Relaxed structures from a DFT study of these cases:
- bulk tetragonal (P4mm) PbZr0.5Ti0.5O3; ordered alloy, stress-free
- bulk fcc Al; stress-free
- a shorted capacitor of tetragonal (P4mm) PbZr0.5Ti0.5O3 (001) between Al(001) electrodes; 17 cation planes thick, ending in PbO, ordered alloy, fcc Al strained to fit the film, abrupt single-domain model

They can include metastable forms, forms that only their symmetry keeps from distorting, and reference structures, such as a clean host or a free molecule. Many lattices were held, and may come from another functional. Learned potentials proposed many of the starting structures, and made any amorphous part.

A periodic stack of film and electrode (20 Al, 50 O, 18 Pb, 8 Ti and 8 Zr atoms), relaxed in r2SCAN+rVV10 with its third lattice vector free:
104
Lattice="5.6398 0 0 0 5.6398 0 0 0 47.6133" pbc="T T T"
Pb 0 0 0.091
Pb 2.82 2.82 0.091
O 1.364 1.456 1.658
O 4.275 1.456 1.658
O 1.364 4.184 1.658
O 4.275 4.184 1.658
Zr 2.82 0 1.942
Ti 0 2.82 2.008
O 0 2.82 3.77
O 2.82 0 3.922
Pb 0 0 4.293
Pb 2.82 2.82 4.293
O 1.362 1.458 5.871
O 4.278 1.458 5.871
O 1.362 4.181 5.871
O 4.278 4.181 5.871
Zr 2.82 0 6.176
Ti 0 2.82 6.24
O 0 2.82 8.003
O 2.82 0 8.169
Pb 0 0 8.534
Pb 2.82 2.82 8.534
O 1.362 1.458 10.11
O 4.278 1.458 10.11
O 1.362 4.181 10.11
O 4.278 4.181 10.11
Zr 2.82 0 10.412
Ti 0 2.82 10.479
O 0 2.82 12.24
O 2.82 0 12.409
Pb 0 0 12.774
Pb 2.82 2.82 12.774
O 1.362 1.458 14.351
O 4.278 1.458 14.351
O 1.362 4.181 14.351
O 4.278 4.181 14.351
Zr 2.82 0 14.652
Ti 0 2.82 14.721
O 0 2.82 16.482
O 2.82 0 16.649
Pb 0 0 17.015
Pb 2.82 2.82 17.015
O 1.362 1.458 18.59
O 4.278 1.458 18.59
O 1.362 4.181 18.59
O 4.278 4.181 18.59
Zr 2.82 0 18.892
Ti 0 2.82 18.96
O 0 2.82 20.722
O 2.82 0 20.888
Pb 0 0 21.253
Pb 2.82 2.82 21.253
O 1.362 1.458 22.828
O 4.278 1.458 22.828
O 1.362 4.181 22.828
O 4.278 4.181 22.828
Zr 2.82 0 23.132
Ti 0 2.82 23.196
O 0 2.82 24.958
O 2.82 0 25.128
Pb 0 0 25.489
Pb 2.82 2.82 25.489
O 1.362 1.458 27.063
O 4.278 1.458 27.063
O 1.362 4.181 27.063
O 4.278 4.181 27.063
Zr 2.82 0 27.373
Ti 0 2.82 27.428
O 0 2.82 29.188
O 2.82 0 29.374
Pb 0 0 29.708
Pb 2.82 2.82 29.708
O 1.371 1.449 31.262
O 4.269 1.449 31.262
O 1.371 4.19 31.262
O 4.269 4.19 31.262
Zr 2.82 0 31.603
Ti 0 2.82 31.614
O 0 2.82 33.374
O 2.82 0 33.731
Pb 0 0 33.882
Pb 2.82 2.82 33.882
Al 2.82 0 35.584
Al 0 2.82 36.488
Al 0 0 36.677
Al 2.82 2.82 36.677
Al 1.427 1.393 38.552
Al 4.213 1.393 38.552
Al 1.427 4.247 38.552
Al 4.213 4.247 38.552
Al 0 0 40.616
Al 0 2.82 40.618
Al 2.82 2.82 40.616
Al 2.82 0 40.656
Al 1.416 1.404 42.67
Al 4.224 1.404 42.67
Al 1.416 4.236 42.67
Al 4.224 4.236 42.67
Al 0 0 44.538
Al 2.82 2.82 44.538
Al 2.82 0 45.437
Al 0 2.82 45.377
O 0 2.82 47.098
O 2.82 0 47.181
